Relaxed crystal structures

CsBaIr4As4 (P4/mmm), relaxed in r2SCAN:
{"group": "P4/mmm", "cell": {"a": 4.051, "c": 13.918}, "sites": [["Cs", "1a", 0, 0, 0], ["Ba", "1d", 0.5, 0.5, 0.5], ["Ir", "4i", 0, 0.5, 0.2656], ["As", "2h", 0.5, 0.5, 0.1656], ["As", "2g", 0, 0, 0.364]]}

CsLaRu4As4 (P4/mmm), relaxed in r2SCAN:
{"group": "P4/mmm", "cell": {"a": 4.173, "c": 12.619}, "sites": [["Cs", "1a", 0, 0, 0], ["La", "1d", 0.5, 0.5, 0.5], ["Ru", "4i", 0, 0.5, 0.2859], ["As", "2h", 0.5, 0.5, 0.1868], ["As", "2g", 0, 0, 0.3785]]}

CsBaRu4As4 (P4/mmm), relaxed in r2SCAN:
{"group": "P4/mmm", "cell": {"a": 4.143, "c": 13.424}, "sites": [["Cs", "1a", 0, 0, 0], ["Ba", "1d", 0.5, 0.5, 0.5], ["Ru", "4i", 0, 0.5, 0.2695], ["As", "2h", 0.5, 0.5, 0.1768], ["As", "2g", 0, 0, 0.361]]}

CsLaRu4As4 (P4/mmm), relaxed in PBEsol:
{"group": "P4/mmm", "cell": {"a": 4.158, "c": 12.214}, "sites": [["Cs", "1a", 0, 0, 0], ["La", "1d", 0.5, 0.5, 0.5], ["Ru", "4i", 0, 0.5, 0.2872], ["As", "2h", 0.5, 0.5, 0.1838], ["As", "2g", 0, 0, 0.3826]]}

CsThRu4As4 (P4/mmm), relaxed in r2SCAN:
{"group": "P4/mmm", "cell": {"a": 4.202, "c": 12.226}, "sites": [["Cs", "1a", 0, 0, 0], ["Th", "1d", 0.5, 0.5, 0.5], ["Ru", "4i", 0, 0.5, 0.296], ["As", "2h", 0.5, 0.5, 0.19], ["As", "2g", 0, 0, 0.3882]]}

CsBaRu2Ir2As4 (P-4m2), relaxed in r2SCAN:
{"group": "P-4m2", "cell": {"a": 4.099, "c": 13.686}, "sites": [["Cs", "1a", 0, 0, 0], ["Ba", "1c", 0.5, 0.5, 0.5], ["Ru", "2g", 0, 0.5, 0.2673], ["Ir", "2g", 0, 0.5, 0.7324], ["As", "2f", 0.5, 0.5, 0.1713], ["As", "2e", 0, 0, 0.3615]]}

RbLaRu4As4 (P4/mmm), relaxed in r2SCAN:
{"group": "P4/mmm", "cell": {"a": 4.166, "c": 12.207}, "sites": [["Rb", "1a", 0, 0, 0], ["La", "1d", 0.5, 0.5, 0.5], ["Ru", "4i", 0, 0.5, 0.2771], ["As", "2h", 0.5, 0.5, 0.1745], ["As", "2g", 0, 0, 0.3734]]}

CsLaRu4As4 (Cmmm), relaxed in r2SCAN:
{"group": "Cmmm", "cell": {"a": 5.869, "b": 12.253, "c": 5.874}, "sites": [["Cs", "2a", 0, 0, 0], ["La", "2c", 0.5, 0, 0.5], ["Ru", "8m", 0.25, 0.25, 0.2517], ["As", "4i", 0, 0.3498, 0], ["As", "4j", 0, 0.1492, 0.5]]}

CsLaRu4As4 (P4mm), relaxed in r2SCAN:
{"group": "P4mm", "cell": {"a": 4.318, "c": 11.809}, "sites": [["Cs", "1a", 0, 0, 0], ["As", "1b", 0.5, 0.5, 0.1967], ["Ru", "2c", 0.5, 0, 0.2926], ["As", "1a", 0, 0, 0.396], ["La", "1b", 0.5, 0.5, 0.504], ["Ru", "1a", 0, 0, 0.6083], ["As", "2c", 0.5, 0, 0.7077], ["Ru", "1b", 0.5, 0.5, 0.7987]]}
